Relaxed structures from a DFT study of an adatom of O on free-standing monolayer GaSe

They can include metastable forms and reference structures, such as a clean host or a free molecule. Learned potentials proposed many of the starting structures, and made any amorphous part.

A slab (Ga72OSe72, charge -1, net moment 1 μB), relaxed in HSE06:
145
Lattice="22.6561 0 0 -11.328 19.6207 0 0 0 21" pbc="T T F"
Se 11.315 2.185 7.847
Se 15.097 2.182 7.848
Se 13.204 5.457 7.845
Se 16.987 5.455 7.848
Se -3.772 8.722 7.845
Se 15.093 8.729 7.848
Se -5.659 11.992 7.84
Se -1.887 18.526 7.839
Se 1.888 18.527 7.845
Se 7.532 2.186 7.871
Se 18.879 2.181 7.865
Se -1.881 5.449 7.865
Se 1.893 5.433 7.908
Se 5.655 5.435 7.902
Se 9.429 5.454 7.863
Se 0.009 8.71 7.872
Se 3.782 8.712 7.883
Se 7.55 8.722 7.882
Se 11.319 8.728 7.863
Se -1.879 11.985 7.855
Se 1.899 11.984 7.868
Se 5.674 11.99 7.883
Se 9.449 12.005 7.902
Se 13.201 12.004 7.871
Se -7.554 15.269 7.897
Se -3.771 15.257 7.858
Se 0.009 15.255 7.855
Se 3.789 15.258 7.872
Se 7.569 15.265 7.907
Se -5.671 18.528 7.896
Se 5.668 18.526 7.865
Se 0.007 2.156 7.982
Se 3.76 2.154 7.956
Se 11.343 15.288 7.956
Se -9.464 18.544 8.006
Se 9.463 18.537 7.981
Ga 7.56 0 9.009
Ga 11.325 -0.001 8.992
Ga 15.103 -0.001 9
Ga 18.866 0.011 9.047
Ga 9.426 3.271 9.011
Ga 13.207 3.274 8.996
Ga 16.988 3.272 9.003
Ga 20.751 3.277 9.048
Ga -3.776 6.541 9
Ga 0.002 6.531 9.037
Ga 7.545 6.539 9.037
Ga 11.319 6.546 9.007
Ga 15.096 6.546 8.996
Ga -5.665 9.813 8.992
Ga -1.885 9.805 9.006
Ga 1.893 9.805 9.027
Ga 5.665 9.81 9.035
Ga 9.438 9.817 9.037
Ga 13.208 9.822 9.011
Ga -7.548 13.073 9.009
Ga -3.773 13.076 9.003
Ga 0.006 13.077 9.01
Ga 3.784 13.079 9.027
Ga -5.655 16.345 9.03
Ga -1.883 16.35 9.003
Ga 1.894 16.351 9.006
Ga 5.673 16.354 9.037
Ga 1.884 3.265 9.103
Ga 5.653 3.256 9.074
Ga 3.773 6.537 9.05
Ga 7.554 13.085 9.05
Ga 11.335 13.097 9.074
Ga -9.419 16.359 9.136
Ga 9.442 16.357 9.102
Ga -7.549 19.599 9.135
Ga 0.002 -0.001 9.239
Ga 11.331 0.002 11.448
Ga -5.664 9.806 11.448
Ga 7.602 0.007 11.459
Ga 15.08 0.002 11.456
Ga 18.809 0.016 11.496
Ga 5.642 3.265 11.531
Ga 9.428 3.274 11.467
Ga 13.202 3.277 11.452
Ga 16.974 3.281 11.459
Ga 20.719 3.324 11.496
Ga -0.007 6.54 11.496
Ga 3.775 6.541 11.506
Ga 7.539 6.546 11.493
Ga 11.318 6.546 11.463
Ga 15.091 6.548 11.452
Ga 18.867 6.559 11.456
Ga -1.887 9.807 11.463
Ga 1.89 9.81 11.483
Ga 5.664 9.81 11.491
Ga 9.429 9.818 11.493
Ga 13.207 9.818 11.467
Ga 15.124 13.032 11.459
Ga -3.768 13.068 11.461
Ga 0.006 13.077 11.465
Ga 3.777 13.079 11.483
Ga 7.551 13.081 11.506
Ga 11.322 13.102 11.531
Ga -5.632 16.332 11.485
Ga -1.873 16.35 11.461
Ga 1.891 16.352 11.463
Ga 5.661 16.356 11.496
Ga 1.861 3.262 11.555
Ga -9.398 16.335 11.596
Ga 9.434 16.379 11.555
Ga -7.522 19.593 11.595
Ga 22.589 0.039 11.715
Se 7.567 2.175 12.637
Se 11.324 2.181 12.606
Se 15.082 2.188 12.604
Se 18.834 2.207 12.638
Se -1.927 5.506 12.644
Se 9.442 5.452 12.624
Se 13.209 5.454 12.607
Se 16.974 5.465 12.604
Se -3.785 8.73 12.611
Se -0.004 8.731 12.63
Se 3.774 8.729 12.645
Se 7.549 8.722 12.647
Se 11.328 8.718 12.624
Se 15.102 8.723 12.606
Se -5.642 11.959 12.618
Se -1.88 11.984 12.614
Se 1.885 11.992 12.629
Se 5.655 11.988 12.645
Se 13.228 11.98 12.637
Se -7.47 15.164 12.644
Se -3.737 15.238 12.621
Se 0.01 15.257 12.614
Se 3.765 15.259 12.63
Se -5.542 18.508 12.643
Se -1.851 18.527 12.618
Se 1.874 18.534 12.61
Se 5.596 18.537 12.643
Se 3.771 2.187 12.708
Se -0.092 2.31 12.7
Se 1.885 5.474 12.666
Se 5.667 5.461 12.661
Se 9.432 11.983 12.661
Se 7.531 15.252 12.666
Se 11.321 15.262 12.707
Se 9.282 18.546 12.699
Se -8.866 18.198 13.114
O -10.387 19.074 13.161

A slab (Ga72OSe72, charge -2), relaxed in HSE06:
145
Lattice="22.6561 0 0 -11.328 19.6207 0 0 0 21" pbc="T T F"
Se 3.745 2.183 7.934
Se 7.519 2.151 7.943
Se 11.299 2.173 7.882
Se 15.085 2.179 7.861
Se 18.878 2.183 7.884
Se -1.881 5.443 7.889
Se 1.889 5.422 7.946
Se 5.658 5.439 7.929
Se 9.421 5.439 7.897
Se 13.196 5.449 7.868
Se 16.982 5.451 7.856
Se -3.766 8.714 7.851
Se 0.017 8.709 7.883
Se 3.788 8.712 7.901
Se 7.559 8.725 7.902
Se 11.319 8.723 7.888
Se 15.094 8.723 7.863
Se -5.648 11.983 7.856
Se -1.868 11.98 7.866
Se 1.907 11.983 7.884
Se 5.683 11.992 7.894
Se 9.461 12.013 7.914
Se 13.21 12.004 7.895
Se -3.766 15.251 7.906
Se 0.009 15.253 7.882
Se 3.791 15.256 7.886
Se 7.578 15.266 7.923
Se -5.652 18.498 7.917
Se -1.907 18.522 7.911
Se 1.868 18.522 7.862
Se 5.636 18.526 7.866
Se 9.385 18.518 7.863
Se 0.007 2.155 7.984
Se -7.535 15.273 7.968
Se 11.366 15.302 7.999
Se -9.487 18.541 7.995
Ga 13.196 3.26 9.017
Ga 16.986 3.264 9.013
Ga 11.312 6.536 9.032
Ga 15.095 6.537 9.009
Ga 18.88 6.533 9.011
Ga -5.655 9.804 9.001
Ga -1.878 9.8 9.014
Ga 1.898 9.803 9.039
Ga 5.67 9.816 9.049
Ga 13.213 9.822 9.03
Ga -7.533 13.068 9.037
Ga -3.761 13.067 9.027
Ga 0.013 13.074 9.028
Ga 3.792 13.081 9.039
Ga 1.897 16.349 9.028
Ga 5.679 16.361 9.046
Ga -0.013 19.607 9.036
Ga 3.756 19.612 9.014
Ga 7.533 19.608 9.043
Ga 5.618 3.243 9.093
Ga 9.409 3.251 9.056
Ga 20.772 3.258 9.067
Ga 0.005 6.528 9.055
Ga 3.767 6.531 9.072
Ga 7.542 6.539 9.059
Ga 9.444 9.83 9.051
Ga 7.565 13.094 9.064
Ga 11.344 13.114 9.092
Ga -1.881 16.34 9.057
Ga -5.634 16.351 9.13
Ga 9.445 16.404 9.115
Ga -3.805 19.582 9.12
Ga 1.881 3.223 9.163
Ga -9.396 16.412 9.17
Ga -7.522 19.597 9.159
Ga 11.223 19.58 9.236
Ga 2.926 0.309 11.41
Ga 9.402 3.24 11.511
Ga 13.193 3.26 11.473
Ga 16.976 3.267 11.467
Ga 20.734 3.295 11.52
Ga 7.544 6.547 11.514
Ga 11.311 6.533 11.488
Ga 15.092 6.536 11.464
Ga 18.871 6.546 11.465
Ga -0.01 6.558 11.511
Ga 3.778 6.559 11.528
Ga -5.644 9.783 11.456
Ga -1.877 9.803 11.47
Ga 1.9 9.813 11.496
Ga 5.677 9.831 11.505
Ga 9.449 9.839 11.507
Ga 13.213 9.817 11.486
Ga -7.488 12.996 11.483
Ga -3.74 13.052 11.482
Ga 0.021 13.074 11.484
Ga 3.797 13.086 11.495
Ga 7.572 13.113 11.517
Ga 11.355 13.143 11.546
Ga -1.864 16.337 11.515
Ga 1.907 16.349 11.485
Ga 5.688 16.368 11.506
Ga -0.011 19.598 11.488
Ga 3.752 19.61 11.468
Ga 7.546 19.594 11.499
Ga 5.618 3.239 11.552
Ga 1.86 3.321 11.63
Ga -9.248 16.295 11.639
Ga -5.578 16.385 11.595
Ga 9.469 16.5 11.579
Ga -3.862 19.528 11.582
Ga 0.36 0.195 11.668
Se 11.32 2.169 12.636
Se 15.08 2.18 12.614
Se 18.828 2.192 12.629
Se 9.436 5.442 12.649
Se 13.208 5.446 12.622
Se -1.927 5.501 12.648
Se 16.974 5.457 12.613
Se -3.77 8.713 12.62
Se 0 8.745 12.645
Se 11.331 8.715 12.639
Se 15.109 8.712 12.612
Se -5.607 11.916 12.637
Se -1.854 11.963 12.631
Se 1.907 11.993 12.64
Se 0.04 15.242 12.641
Se 3.79 15.261 12.639
Se 1.882 18.526 12.636
Se 5.604 18.546 12.637
Se 7.537 2.154 12.668
Se 5.67 5.469 12.668
Se 1.879 5.558 12.707
Se 7.565 8.738 12.655
Se 3.793 8.753 12.66
Se 5.679 12.004 12.657
Se 9.459 12.009 12.668
Se 13.241 11.974 12.654
Se -7.395 15.083 12.692
Se -3.693 15.18 12.666
Se 7.568 15.275 12.657
Se 11.37 15.313 12.688
Se -1.851 18.513 12.656
Se 9.311 18.597 12.727
Se 3.758 2.251 12.764
Se -0.084 2.36 12.784
Se -5.566 18.425 12.818
Se -8.883 18.183 13.149
O -10.6 18.657 13.13

A slab (Ga72OSe72, charge -2), relaxed in HSE06:
145
Lattice="22.6561 0 0 -11.328 19.6207 0 0 0 21" pbc="T T F"
Se 3.746 2.184 7.932
Se 7.519 2.152 7.944
Se 11.3 2.174 7.884
Se 15.085 2.179 7.864
Se 18.878 2.183 7.887
Se -1.881 5.445 7.891
Se 1.89 5.424 7.949
Se 5.658 5.441 7.931
Se 9.421 5.44 7.9
Se 13.196 5.45 7.871
Se 16.982 5.452 7.859
Se -3.766 8.715 7.854
Se 0.017 8.71 7.886
Se 3.789 8.714 7.904
Se 7.56 8.726 7.907
Se 11.319 8.724 7.893
Se 15.094 8.724 7.867
Se -5.648 11.984 7.859
Se -1.868 11.982 7.87
Se 1.907 11.985 7.888
Se 5.684 11.994 7.899
Se 9.461 12.014 7.919
Se 13.21 12.005 7.899
Se -3.765 15.252 7.908
Se 0.01 15.254 7.886
Se 3.791 15.257 7.891
Se 7.578 15.267 7.927
Se -5.651 18.498 7.914
Se -1.906 18.523 7.912
Se 1.869 18.522 7.865
Se 5.636 18.526 7.87
Se 9.385 18.518 7.867
Se 0.008 2.156 7.986
Se -7.533 15.273 7.968
Se 11.365 15.302 8
Se -9.487 18.541 7.996
Ga 13.196 3.261 9.02
Ga 16.986 3.265 9.016
Ga 11.312 6.537 9.036
Ga 15.095 6.538 9.012
Ga 18.881 6.534 9.013
Ga -5.655 9.805 9.005
Ga -1.878 9.801 9.018
Ga 1.898 9.805 9.043
Ga 13.213 9.823 9.034
Ga -7.533 13.069 9.04
Ga -3.761 13.067 9.03
Ga 0.014 13.075 9.032
Ga 3.793 13.082 9.044
Ga 1.897 16.35 9.032
Ga -0.012 19.609 9.038
Ga 3.757 19.613 9.018
Ga 7.533 19.609 9.046
Ga 5.619 3.244 9.093
Ga 9.409 3.252 9.058
Ga 20.772 3.259 9.069
Ga 0.005 6.53 9.058
Ga 3.768 6.532 9.075
Ga 7.542 6.54 9.062
Ga 5.671 9.817 9.054
Ga 9.444 9.831 9.056
Ga 7.565 13.095 9.069
Ga 11.344 13.115 9.096
Ga -1.88 16.341 9.059
Ga -5.634 16.353 9.129
Ga 5.679 16.361 9.051
Ga 9.446 16.405 9.118
Ga -3.805 19.583 9.119
Ga 1.881 3.225 9.163
Ga -9.395 16.411 9.169
Ga -7.52 19.598 9.157
Ga 11.224 19.581 9.24
Ga 2.925 0.312 11.408
Ga 9.402 3.241 11.513
Ga 13.193 3.26 11.476
Ga 16.976 3.268 11.47
Ga 20.734 3.297 11.522
Ga 7.544 6.547 11.517
Ga 11.312 6.534 11.492
Ga 15.092 6.537 11.467
Ga 18.871 6.547 11.467
Ga -0.01 6.559 11.514
Ga 3.777 6.561 11.531
Ga -5.644 9.784 11.46
Ga -1.877 9.804 11.474
Ga 1.9 9.814 11.5
Ga 5.678 9.832 11.51
Ga 9.45 9.84 11.512
Ga 13.213 9.818 11.49
Ga -7.488 12.998 11.486
Ga -3.739 13.053 11.485
Ga 0.021 13.075 11.488
Ga 3.797 13.087 11.5
Ga 7.573 13.114 11.523
Ga -1.864 16.338 11.517
Ga 1.907 16.35 11.489
Ga 5.689 16.37 11.511
Ga -0.01 19.599 11.491
Ga 3.753 19.611 11.471
Ga 7.547 19.595 11.503
Ga 5.617 3.24 11.552
Ga 1.859 3.321 11.631
Ga 11.356 13.145 11.55
Ga -9.247 16.297 11.639
Ga -5.578 16.387 11.595
Ga 9.469 16.502 11.582
Ga -3.863 19.529 11.582
Ga 0.359 0.199 11.671
Se 11.32 2.17 12.638
Se 15.08 2.181 12.617
Se 18.829 2.193 12.632
Se 13.208 5.446 12.625
Se 16.974 5.458 12.616
Se -3.77 8.714 12.623
Se 0 8.746 12.648
Se 11.332 8.715 12.644
Se 15.109 8.713 12.617
Se -5.607 11.918 12.64
Se -1.854 11.964 12.635
Se 1.907 11.994 12.645
Se 0.04 15.244 12.645
Se 3.791 15.262 12.644
Se 1.882 18.527 12.639
Se 5.604 18.547 12.641
Se 7.536 2.155 12.668
Se 9.436 5.442 12.652
Se -1.927 5.502 12.65
Se 5.67 5.469 12.67
Se 1.879 5.559 12.71
Se 7.565 8.739 12.659
Se 3.793 8.754 12.664
Se 5.68 12.005 12.662
Se 9.459 12.01 12.673
Se 13.242 11.976 12.657
Se -7.396 15.086 12.693
Se -3.693 15.182 12.667
Se 7.569 15.276 12.662
Se 11.372 15.316 12.69
Se -1.852 18.514 12.657
Se 9.311 18.598 12.731
Se 3.757 2.252 12.765
Se -0.085 2.363 12.787
Se -5.566 18.426 12.817
Se -8.88 18.187 13.146
O -10.595 18.665 13.134

A slab (Ga72OSe72), relaxed in rev-vdW-DF2:
145
Lattice="22.7553 0 0 -11.3777 19.7067 0 0 0 21" pbc="T T F"
Se -3.789 8.757 7.85
Se -5.68 12.038 7.846
Se -1.889 18.606 7.846
Se 3.775 2.175 7.936
Se 7.567 2.196 7.881
Se 11.363 2.196 7.857
Se 15.157 2.196 7.857
Se 18.95 2.197 7.877
Se 1.891 5.449 7.913
Se -1.896 5.471 7.872
Se 5.678 5.462 7.905
Se 9.467 5.48 7.877
Se 13.257 5.483 7.858
Se 17.054 5.482 7.857
Se 0.009 8.744 7.88
Se 3.797 8.747 7.89
Se 7.583 8.76 7.892
Se 11.365 8.768 7.877
Se 15.157 8.768 7.857
Se -1.883 12.034 7.859
Se 1.91 12.035 7.873
Se 5.701 12.045 7.89
Se 9.487 12.058 7.906
Se 13.259 12.055 7.881
Se -7.581 15.328 7.894
Se -3.779 15.319 7.857
Se 0.015 15.32 7.859
Se 3.81 15.327 7.88
Se 7.604 15.344 7.914
Se 11.382 15.351 7.937
Se -5.688 18.607 7.894
Se 1.898 18.609 7.85
Se 5.69 18.613 7.871
Se -0.013 2.145 8.01
Se -9.496 18.62 8.004
Se 9.512 18.645 8.009
Ga 7.607 0 9.037
Ga 11.381 0.002 9.027
Ga 15.163 0.006 9.035
Ga 13.26 3.292 9.035
Ga 17.048 3.295 9.042
Ga 15.157 6.577 9.035
Ga 18.954 6.571 9.035
Ga -1.894 9.844 9.04
Ga 17.067 9.848 9.027
Ga -7.574 13.118 9.037
Ga -3.783 13.126 9.032
Ga 0.011 13.131 9.042
Ga -1.881 16.419 9.033
Ga 1.905 16.425 9.041
Ga 18.927 0.025 9.086
Ga 1.887 3.279 9.129
Ga 5.678 3.276 9.092
Ga 9.472 3.288 9.051
Ga 20.82 3.302 9.087
Ga -0.008 6.559 9.072
Ga 3.785 6.562 9.081
Ga 7.577 6.569 9.07
Ga 11.367 6.575 9.05
Ga 1.901 9.848 9.059
Ga 5.688 9.854 9.069
Ga 9.478 9.861 9.07
Ga 13.266 9.86 9.051
Ga 3.799 13.137 9.06
Ga 7.587 13.147 9.082
Ga 11.38 13.152 9.093
Ga -9.46 16.404 9.117
Ga -5.665 16.408 9.051
Ga 5.693 16.434 9.072
Ga 9.482 16.433 9.13
Ga -7.56 19.698 9.115
Ga -11.355 19.693 9.265
Ga 7.657 -0.001 11.49
Ga 11.389 0.002 11.485
Ga 15.136 0.009 11.493
Ga 18.859 0.031 11.535
Ga 9.472 3.288 11.509
Ga 13.254 3.295 11.492
Ga 17.031 3.305 11.501
Ga 20.782 3.356 11.536
Ga -0.013 6.567 11.532
Ga 3.784 6.566 11.539
Ga 7.577 6.567 11.528
Ga 11.367 6.575 11.508
Ga 15.151 6.58 11.492
Ga 18.939 6.592 11.493
Ga -1.894 9.845 11.498
Ga 17.071 9.841 11.484
Ga 1.9 9.85 11.517
Ga 5.687 9.854 11.527
Ga 9.479 9.862 11.528
Ga 13.265 9.859 11.509
Ga -7.548 13.073 11.49
Ga -3.771 13.114 11.491
Ga 0.013 13.13 11.499
Ga 3.797 13.136 11.517
Ga 7.583 13.146 11.539
Ga -5.622 16.383 11.505
Ga -1.866 16.415 11.491
Ga 1.904 16.424 11.499
Ga 5.683 16.434 11.532
Ga 1.861 3.281 11.583
Ga 5.668 3.266 11.553
Ga 11.384 13.166 11.554
Ga -9.395 16.327 11.573
Ga 9.467 16.456 11.584
Ga -7.463 19.684 11.571
Ga 22.601 0.086 11.742
Se 7.591 2.175 12.697
Se 11.37 2.188 12.674
Se 15.139 2.2 12.673
Se 18.901 2.225 12.711
Se -1.945 5.534 12.711
Se 1.889 5.488 12.729
Se 5.683 5.467 12.715
Se 9.478 5.473 12.695
Se 13.263 5.48 12.678
Se 17.042 5.496 12.673
Se -3.8 8.768 12.677
Se -0.002 8.764 12.693
Se 3.792 8.761 12.707
Se 7.583 8.76 12.705
Se 11.377 8.761 12.695
Se 15.167 8.766 12.673
Se -5.657 12.009 12.679
Se -1.88 12.031 12.676
Se 1.9 12.041 12.692
Se 5.686 12.042 12.707
Se 13.29 12.044 12.697
Se 9.485 12.052 12.715
Se -7.478 15.225 12.702
Se -3.739 15.296 12.682
Se 0.018 15.319 12.677
Se 3.787 15.326 12.693
Se 7.569 15.327 12.729
Se -5.552 18.57 12.701
Se -1.853 18.601 12.679
Se 1.883 18.614 12.678
Se 5.611 18.624 12.711
Se 3.773 2.163 12.752
Se -0.108 2.336 12.766
Se 11.393 15.36 12.752
Se 9.295 18.633 12.766
Se -8.925 18.291 13.042
O -10.467 19.165 13.154

A slab (Ga72OSe72, charge -1, net moment 1 μB), relaxed in rev-vdW-DF2:
145
Lattice="22.7553 0 0 -11.3777 19.7067 0 0 0 21" pbc="T T F"
Se 11.362 2.194 7.846
Se 15.157 2.194 7.846
Se 13.257 5.481 7.847
Se 17.054 5.48 7.846
Se -3.789 8.754 7.839
Se 15.157 8.766 7.846
Se -5.681 12.036 7.834
Se -1.882 12.031 7.849
Se -3.778 15.317 7.846
Se 0.015 15.318 7.849
Se -1.889 18.605 7.834
Se 1.899 18.608 7.839
Se 3.773 2.172 7.93
Se 7.566 2.194 7.871
Se 18.951 2.194 7.867
Se 1.892 5.448 7.904
Se -1.896 5.468 7.862
Se 5.677 5.459 7.897
Se 9.467 5.478 7.866
Se 0.009 8.741 7.87
Se 3.796 8.745 7.88
Se 7.582 8.758 7.882
Se 11.365 8.765 7.866
Se 1.91 12.033 7.863
Se 5.701 12.043 7.88
Se 9.486 12.057 7.897
Se 13.259 12.053 7.871
Se -7.581 15.325 7.885
Se 3.81 15.325 7.87
Se 7.604 15.341 7.904
Se 11.381 15.349 7.93
Se -5.687 18.606 7.885
Se 5.692 18.611 7.862
Se -0.013 2.142 8.007
Se -9.496 18.618 7.995
Se 9.514 18.643 8.007
Ga 11.382 0 9.014
Ga 15.164 0.004 9.023
Ga 9.471 3.286 9.039
Ga 13.26 3.29 9.023
Ga 17.049 3.292 9.031
Ga 11.367 6.573 9.037
Ga 15.156 6.575 9.023
Ga 18.955 6.569 9.023
Ga -1.894 9.842 9.029
Ga 1.9 9.845 9.049
Ga 17.067 9.846 9.014
Ga 13.266 9.858 9.039
Ga -7.574 13.115 9.024
Ga -3.783 13.124 9.021
Ga 0.011 13.129 9.03
Ga 3.799 13.135 9.049
Ga -5.664 16.406 9.04
Ga -1.882 16.417 9.021
Ga 1.906 16.423 9.029
Ga -3.77 19.705 9.024
Ga 18.927 0.023 9.077
Ga 1.888 3.278 9.123
Ga 5.677 3.273 9.085
Ga 20.82 3.3 9.077
Ga -0.008 6.556 9.062
Ga 3.785 6.56 9.071
Ga 7.577 6.567 9.06
Ga 5.687 9.852 9.058
Ga 9.477 9.859 9.06
Ga 7.586 13.146 9.071
Ga 11.38 13.151 9.085
Ga -9.46 16.404 9.108
Ga 5.694 16.432 9.062
Ga 9.48 16.429 9.122
Ga -7.561 19.694 9.109
Ga -11.351 19.689 9.263
Ga 7.659 -0.001 11.478
Ga 11.389 0.002 11.473
Ga 15.138 0.008 11.482
Ga 18.86 0.031 11.527
Ga 5.666 3.263 11.549
Ga 9.472 3.285 11.499
Ga 13.254 3.293 11.482
Ga 17.032 3.302 11.492
Ga 20.779 3.354 11.528
Ga -0.013 6.566 11.525
Ga 3.785 6.564 11.531
Ga 7.575 6.565 11.52
Ga 11.367 6.573 11.497
Ga 15.151 6.578 11.482
Ga 18.938 6.59 11.482
Ga -1.894 9.843 11.489
Ga 1.899 9.849 11.509
Ga 17.069 9.839 11.473
Ga 5.687 9.852 11.518
Ga 9.478 9.861 11.52
Ga 13.267 9.858 11.499
Ga -3.772 13.113 11.482
Ga 0.013 13.128 11.49
Ga 3.796 13.134 11.509
Ga 7.583 13.144 11.531
Ga 15.207 13.07 11.478
Ga 11.383 13.165 11.549
Ga -5.622 16.381 11.497
Ga -1.867 16.413 11.483
Ga 1.904 16.422 11.489
Ga 5.683 16.432 11.524
Ga 1.861 3.279 11.579
Ga -9.403 16.328 11.567
Ga 9.467 16.452 11.579
Ga -7.467 19.683 11.568
Ga 22.615 0.078 11.745
Se 3.771 2.162 12.749
Se 7.592 2.172 12.688
Se 11.371 2.186 12.664
Se 15.139 2.198 12.663
Se 18.9 2.224 12.704
Se -1.946 5.532 12.702
Se 1.889 5.488 12.722
Se 5.682 5.466 12.707
Se 9.48 5.471 12.684
Se 13.263 5.478 12.667
Se 17.042 5.493 12.663
Se -3.802 8.765 12.666
Se -0.002 8.763 12.683
Se 3.792 8.759 12.698
Se 7.583 8.758 12.697
Se 11.378 8.758 12.684
Se 15.168 8.763 12.664
Se -5.659 12.007 12.669
Se -1.881 12.03 12.666
Se 1.899 12.039 12.683
Se 5.686 12.04 12.698
Se 9.483 12.049 12.707
Se 13.291 12.042 12.688
Se -7.481 15.223 12.689
Se -3.739 15.294 12.673
Se 0.017 15.317 12.666
Se 3.786 15.324 12.683
Se 7.568 15.323 12.721
Se 11.389 15.357 12.749
Se -5.549 18.571 12.689
Se -1.852 18.601 12.669
Se 1.883 18.613 12.666
Se 5.611 18.623 12.702
Se -0.111 2.335 12.758
Se 9.297 18.632 12.758
Se -8.917 18.283 13.042
O -10.455 19.168 13.166

A slab (Ga72OSe72, charge -2), relaxed in rev-vdW-DF2:
145
Lattice="22.7553 0 0 -11.3777 19.7067 0 0 0 21" pbc="T T F"
Se 3.752 2.187 7.841
Se 7.546 2.174 7.821
Se 11.348 2.189 7.776
Se 15.151 2.195 7.757
Se 18.964 2.203 7.772
Se -1.889 5.473 7.788
Se 1.895 5.451 7.844
Se 5.678 5.466 7.828
Se 9.46 5.471 7.793
Se 13.253 5.479 7.767
Se 17.056 5.482 7.755
Se -3.784 8.758 7.752
Se 0.014 8.754 7.784
Se 3.802 8.757 7.801
Se 7.589 8.768 7.803
Se 11.367 8.767 7.789
Se 15.158 8.768 7.765
Se -5.677 12.043 7.755
Se -1.88 12.037 7.767
Se 1.913 12.041 7.783
Se 5.705 12.049 7.794
Se 9.5 12.07 7.814
Se 13.263 12.062 7.794
Se -3.78 15.316 7.784
Se 0.01 15.324 7.775
Se 3.805 15.327 7.78
Se 7.608 15.333 7.813
Se -5.666 18.578 7.788
Se -1.906 18.607 7.785
Se 1.878 18.61 7.757
Se 5.657 18.612 7.754
Se 9.423 18.6 7.751
Se 0.012 2.165 7.886
Se -7.585 15.351 7.873
Se 11.425 15.379 7.908
Se -9.525 18.635 7.912
Ga 13.253 3.28 8.939
Ga 17.063 3.283 8.932
Ga -3.792 6.566 8.936
Ga 15.16 6.572 8.934
Ga -1.889 9.849 8.942
Ga -5.682 9.854 8.927
Ga -3.781 13.133 8.948
Ga 1.904 16.427 8.947
Ga 3.774 19.704 8.934
Ga 7.568 19.7 8.944
Ga -1.886 3.274 8.986
Ga 5.634 3.255 9.011
Ga 9.443 3.27 8.97
Ga 0.003 6.563 8.979
Ga 3.781 6.565 8.996
Ga 7.57 6.57 8.983
Ga 11.359 6.569 8.956
Ga 1.904 9.853 8.966
Ga 5.692 9.863 8.975
Ga 9.482 9.878 8.977
Ga 13.268 9.872 8.957
Ga -7.571 13.134 8.959
Ga 0.011 13.138 8.95
Ga 3.806 13.144 8.962
Ga 7.595 13.156 8.986
Ga 11.391 13.177 9.018
Ga -5.654 16.429 9.025
Ga -1.892 16.419 8.963
Ga 5.702 16.438 8.96
Ga 9.483 16.482 9.022
Ga -3.816 19.673 9.006
Ga -0.015 19.697 8.951
Ga 1.888 3.248 9.081
Ga -9.439 16.511 9.119
Ga -7.535 19.674 9.125
Ga 11.273 19.662 9.19
Ga 2.945 0.207 11.426
Ga 9.437 3.26 11.427
Ga 13.249 3.278 11.396
Ga 17.052 3.288 11.389
Ga 20.837 3.31 11.441
Ga -3.8 6.578 11.392
Ga -0.014 6.593 11.436
Ga 7.57 6.576 11.44
Ga 11.358 6.566 11.414
Ga 15.157 6.57 11.391
Ga -5.668 9.831 11.383
Ga -1.89 9.856 11.399
Ga 1.906 9.863 11.424
Ga 5.699 9.879 11.433
Ga 9.485 9.883 11.435
Ga 13.268 9.865 11.415
Ga -7.524 13.056 11.405
Ga -3.766 13.127 11.406
Ga 0.017 13.141 11.408
Ga 3.81 13.152 11.42
Ga 7.604 13.175 11.442
Ga -1.879 16.419 11.424
Ga 1.912 16.429 11.405
Ga 5.711 16.447 11.421
Ga -0.019 19.691 11.407
Ga 3.771 19.705 11.389
Ga 7.581 19.7 11.4
Ga 5.627 3.246 11.472
Ga 3.793 6.592 11.453
Ga 11.399 13.2 11.475
Ga -5.618 16.468 11.488
Ga 9.511 16.56 11.487
Ga -3.879 19.634 11.468
Ga 1.867 3.348 11.552
Ga -9.304 16.377 11.6
Ga 0.315 0.118 11.675
Se 7.564 2.164 12.609
Se 11.363 2.184 12.581
Se 15.147 2.196 12.563
Se 18.916 2.205 12.575
Se -1.934 5.523 12.599
Se 5.688 5.487 12.618
Se 9.473 5.467 12.598
Se 13.264 5.473 12.573
Se 17.048 5.485 12.564
Se -3.788 8.755 12.574
Se -0.004 8.791 12.598
Se 3.806 8.795 12.614
Se 7.593 8.778 12.609
Se 11.378 8.756 12.593
Se 15.174 8.756 12.566
Se -5.634 11.975 12.588
Se -1.871 12.031 12.581
Se 13.298 12.033 12.609
Se 1.911 12.055 12.592
Se 5.701 12.065 12.608
Se 9.494 12.063 12.623
Se -7.419 15.153 12.638
Se -3.724 15.277 12.608
Se 0.032 15.323 12.585
Se 3.806 15.339 12.586
Se 7.6 15.354 12.604
Se -1.88 18.604 12.594
Se 1.888 18.616 12.581
Se 5.644 18.636 12.577
Se 9.374 18.692 12.648
Se 3.757 2.254 12.718
Se -0.076 2.36 12.733
Se 1.883 5.583 12.658
Se 11.4 15.376 12.651
Se -5.676 18.57 12.658
Se -8.95 18.186 13.249
O -10.669 18.736 13.229
